Relaxed surfaces of FeCo3Al2 (P4/mmm)

Miller indices refer to the conventional cell with roughly a = 2.9 Å, c = 8.6 Å. A slab's termination, or an adsorbate's site, needn't be the most stable one. Unless it was free, the lattice is the bulk crystal's, which may come from another functional.

A (110) slab with CO2H added as an adsorbate (Al20CCo30Fe10HO2, net moment 48.8 μB), relaxed in r2SCAN with the first 36 atoms held:
64
Lattice="8.0198 0 0 0 8.5207 0 0 0 22.1598" pbc="T T F"
Al 0 2.837 5.745
Al 4.01 2.837 5.745
Al 0 5.683 5.745
Al 4.01 5.683 5.745
Co 2.005 1.391 5.841
Co 6.015 1.391 5.841
Co 2.005 4.26 5.81
Co 6.015 4.26 5.81
Co 2.005 7.129 5.841
Co 6.015 7.129 5.841
Fe 0 0 5.867
Fe 4.01 0 5.867
Fe 2.005 0 7.808
Fe 6.015 0 7.808
Co 0 1.372 7.823
Co 4.01 1.372 7.823
Al 2.005 2.854 7.817
Al 6.015 2.854 7.817
Co 0 4.26 7.836
Co 4.01 4.26 7.836
Al 2.005 5.667 7.817
Al 6.015 5.667 7.817
Co 0 7.148 7.823
Co 4.01 7.148 7.823
Fe 0 0 9.83
Fe 4.01 0 9.83
Co 2.005 1.372 9.83
Co 6.015 1.372 9.83
Al 0 2.845 9.83
Al 4.01 2.845 9.83
Co 2.005 4.26 9.83
Co 6.015 4.26 9.83
Al 0 5.676 9.83
Al 4.01 5.676 9.83
Co 2.005 7.149 9.83
Co 6.015 7.149 9.83
Co 4.003 1.378 11.832
Al 2.004 2.86 11.831
Al 6.016 2.853 11.824
Co 0 4.258 11.809
Co 4.01 4.265 11.817
Al 6.013 5.666 11.836
Co 4.012 7.153 11.845
Fe 2.003 8.509 11.844
Fe 6.024 8.518 11.849
Co 0.005 1.366 11.854
Al 2.006 5.684 11.86
Co 8.018 7.156 11.862
Fe 4.036 0.02 13.815
Co 2.046 1.374 13.814
Co 6.021 1.394 13.776
Co 6.016 4.237 13.837
Co 1.999 4.259 13.833
Co 5.996 7.118 13.8
Fe 7.976 0.001 13.897
Al 0.015 2.807 13.892
Al 4.006 2.825 13.886
Al 8.002 5.644 13.873
Al 4.003 5.673 13.908
Co 2.007 7.147 13.878
C 1.709 0.691 15.502
O 1.177 8.039 15.592
H 2.276 2.143 16.513
O 1.915 1.261 16.685

A (110) slab with CO2H added as an adsorbate (Al20CCo30Fe10HO2, net moment 49.4 μB), relaxed in r2SCAN with the first 36 atoms held:
64
Lattice="8.0198 0 0 0 8.5207 0 0 0 22.1598" pbc="T T F"
Al 0 2.837 5.745
Al 4.01 2.837 5.745
Al 0 5.683 5.745
Al 4.01 5.683 5.745
Co 2.005 1.391 5.841
Co 6.015 1.391 5.841
Co 2.005 4.26 5.81
Co 6.015 4.26 5.81
Co 2.005 7.129 5.841
Co 6.015 7.129 5.841
Fe 0 0 5.867
Fe 4.01 0 5.867
Fe 2.005 0 7.808
Fe 6.015 0 7.808
Co 0 1.372 7.823
Co 4.01 1.372 7.823
Al 2.005 2.854 7.817
Al 6.015 2.854 7.817
Co 0 4.26 7.836
Co 4.01 4.26 7.836
Al 2.005 5.667 7.817
Al 6.015 5.667 7.817
Co 0 7.148 7.823
Co 4.01 7.148 7.823
Fe 0 0 9.83
Fe 4.01 0 9.83
Co 2.005 1.372 9.83
Co 6.015 1.372 9.83
Al 0 2.845 9.83
Al 4.01 2.845 9.83
Co 2.005 4.26 9.83
Co 6.015 4.26 9.83
Al 0 5.676 9.83
Al 4.01 5.676 9.83
Co 2.005 7.149 9.83
Co 6.015 7.149 9.83
Co 4.003 1.371 11.842
Al 6.013 2.848 11.848
Co 0.003 4.266 11.823
Co 4.013 4.268 11.811
Al 2.009 5.674 11.829
Al 6.018 5.676 11.827
Co 4.014 7.148 11.824
Co 0.004 7.152 11.846
Fe 2.01 8.519 11.837
Fe 6.021 0.008 11.857
Co 0.004 1.378 11.875
Al 2.011 2.847 11.853
Co 2.015 4.289 13.813
Co 6.003 4.293 13.806
Co 2.019 7.125 13.807
Co 6.019 7.124 13.807
Fe 0.014 8.465 13.814
Fe 4.022 8.493 13.783
Co 2.055 1.384 13.869
Co 5.992 1.388 13.851
Al 4.014 2.857 13.887
Al 8.013 2.896 13.911
Al 0.003 5.688 13.931
Al 4.013 5.691 13.907
C 1.084 1.412 15.448
O 7.845 1.786 15.492
H 2.48 0.872 16.553
O 1.559 1.15 16.659

A (110) slab with CO2H added as an adsorbate (Al20CCo30Fe10HO2, net moment 49.2 μB), relaxed in r2SCAN with the first 36 atoms held:
64
Lattice="8.0198 0 0 0 8.5207 0 0 0 22.1598" pbc="T T F"
Al 0 2.837 5.745
Al 4.01 2.837 5.745
Al 0 5.683 5.745
Al 4.01 5.683 5.745
Co 2.005 1.391 5.841
Co 6.015 1.391 5.841
Co 2.005 4.26 5.81
Co 6.015 4.26 5.81
Co 2.005 7.129 5.841
Co 6.015 7.129 5.841
Fe 0 0 5.867
Fe 4.01 0 5.867
Fe 2.005 0 7.808
Fe 6.015 0 7.808
Co 0 1.372 7.823
Co 4.01 1.372 7.823
Al 2.005 2.854 7.817
Al 6.015 2.854 7.817
Co 0 4.26 7.836
Co 4.01 4.26 7.836
Al 2.005 5.667 7.817
Al 6.015 5.667 7.817
Co 0 7.148 7.823
Co 4.01 7.148 7.823
Fe 0 0 9.83
Fe 4.01 0 9.83
Co 2.005 1.372 9.83
Co 6.015 1.372 9.83
Al 0 2.845 9.83
Al 4.01 2.845 9.83
Co 2.005 4.26 9.83
Co 6.015 4.26 9.83
Al 0 5.676 9.83
Al 4.01 5.676 9.83
Co 2.005 7.149 9.83
Co 6.015 7.149 9.83
Co 0.004 1.371 11.841
Al 6.016 2.854 11.831
Co 0.001 4.268 11.81
Co 4.006 4.265 11.798
Al 2.006 5.672 11.826
Al 6.014 5.668 11.829
Co 0.001 7.148 11.825
Co 4.012 7.159 11.849
Fe 2.014 0.007 11.877
Fe 6.005 0.002 11.856
Co 4.006 1.362 11.867
Al 2.002 2.834 11.869
Co 6.046 1.402 13.807
Al 4.014 2.869 13.837
Co 2.006 4.288 13.824
Co 6.008 4.266 13.835
Co 1.984 7.101 13.786
Co 6.034 7.108 13.788
Fe 8.009 8.491 13.794
Co 1.977 1.393 13.95
Al 8.011 2.872 13.877
Al 4.014 5.67 13.877
Al 8.015 5.677 13.911
Fe 4.03 8.487 13.92
O 2.105 1.25 15.921
O 3.953 8.511 15.913
C 3.015 0.604 16.493
H 2.998 0.574 17.589

A (110) slab with CO2H added as an adsorbate (Al20CCo30Fe10HO2, net moment 49.4 μB), relaxed in r2SCAN with the first 36 atoms held:
64
Lattice="8.0198 0 0 0 8.5207 0 0 0 22.1598" pbc="T T F"
Al 0 2.837 5.745
Al 4.01 2.837 5.745
Al 0 5.683 5.745
Al 4.01 5.683 5.745
Co 2.005 1.391 5.841
Co 6.015 1.391 5.841
Co 2.005 4.26 5.81
Co 6.015 4.26 5.81
Co 2.005 7.129 5.841
Co 6.015 7.129 5.841
Fe 0 0 5.867
Fe 4.01 0 5.867
Fe 2.005 0 7.808
Fe 6.015 0 7.808
Co 0 1.372 7.823
Co 4.01 1.372 7.823
Al 2.005 2.854 7.817
Al 6.015 2.854 7.817
Co 0 4.26 7.836
Co 4.01 4.26 7.836
Al 2.005 5.667 7.817
Al 6.015 5.667 7.817
Co 0 7.148 7.823
Co 4.01 7.148 7.823
Fe 0 0 9.83
Fe 4.01 0 9.83
Co 2.005 1.372 9.83
Co 6.015 1.372 9.83
Al 0 2.845 9.83
Al 4.01 2.845 9.83
Co 2.005 4.26 9.83
Co 6.015 4.26 9.83
Al 0 5.676 9.83
Al 4.01 5.676 9.83
Co 2.005 7.149 9.83
Co 6.015 7.149 9.83
Co 4.01 1.369 11.822
Al 2.006 2.852 11.841
Al 6.014 2.852 11.841
Co 0 4.256 11.835
Co 4.01 4.266 11.81
Al 2.002 5.675 11.819
Al 6.018 5.675 11.819
Co 4.01 7.144 11.82
Co 0 7.155 11.85
Fe 1.996 0.004 11.854
Fe 6.024 0.004 11.854
Co 0 1.373 11.92
Co 2.077 1.393 13.802
Co 5.943 1.393 13.802
Co 2.018 4.295 13.807
Co 6.002 4.295 13.807
Co 2.019 7.116 13.785
Co 6.001 7.116 13.785
Fe 4.01 8.485 13.78
Al 4.01 2.881 13.901
Al 0 5.688 13.898
Al 4.01 5.693 13.908
Fe 0 8.46 13.917
Al 0 2.887 14.017
O 0 0.305 15.907
O 0 2.547 15.885
C 0 1.423 16.467
H 0 1.441 17.564

A (110) slab with CO2H added as an adsorbate (Al20CCo30Fe10HO2, net moment 49.4 μB), relaxed in r2SCAN with the first 36 atoms held:
64
Lattice="8.0198 0 0 0 8.5207 0 0 0 22.1598" pbc="T T F"
Al 0 2.837 5.745
Al 4.01 2.837 5.745
Al 0 5.683 5.745
Al 4.01 5.683 5.745
Co 2.005 1.391 5.841
Co 6.015 1.391 5.841
Co 2.005 4.26 5.81
Co 6.015 4.26 5.81
Co 2.005 7.129 5.841
Co 6.015 7.129 5.841
Fe 0 0 5.867
Fe 4.01 0 5.867
Fe 2.005 0 7.808
Fe 6.015 0 7.808
Co 0 1.372 7.823
Co 4.01 1.372 7.823
Al 2.005 2.854 7.817
Al 6.015 2.854 7.817
Co 0 4.26 7.836
Co 4.01 4.26 7.836
Al 2.005 5.667 7.817
Al 6.015 5.667 7.817
Co 0 7.148 7.823
Co 4.01 7.148 7.823
Fe 0 0 9.83
Fe 4.01 0 9.83
Co 2.005 1.372 9.83
Co 6.015 1.372 9.83
Al 0 2.845 9.83
Al 4.01 2.845 9.83
Co 2.005 4.26 9.83
Co 6.015 4.26 9.83
Al 0 5.676 9.83
Al 4.01 5.676 9.83
Co 2.005 7.149 9.83
Co 6.015 7.149 9.83
Fe 2.006 0 11.832
Co 0.003 1.36 11.817
Al 6.025 2.841 11.836
Co 0.014 4.264 11.842
Al 1.999 5.671 11.848
Al 6.022 5.682 11.823
Co 4.007 7.144 11.818
Co 0 7.162 11.822
Fe 6.011 8.517 11.83
Co 4.008 1.392 11.854
Al 1.998 2.853 11.861
Co 4.003 4.24 11.895
Fe 8.014 0 13.791
Co 1.978 1.36 13.782
Co 6.011 1.358 13.773
Co 6.064 4.273 13.845
Al 4.012 5.72 13.844
Co 2.003 7.147 13.798
Co 6.002 7.135 13.806
Fe 4.013 8.514 13.78
Al 7.991 2.779 13.879
Co 1.917 4.275 13.941
Al 7.999 5.75 13.877
Al 4.038 2.802 14.058
O 3.906 2.945 15.94
O 2.122 4.286 15.887
C 2.996 3.633 16.494
H 2.983 3.657 17.588
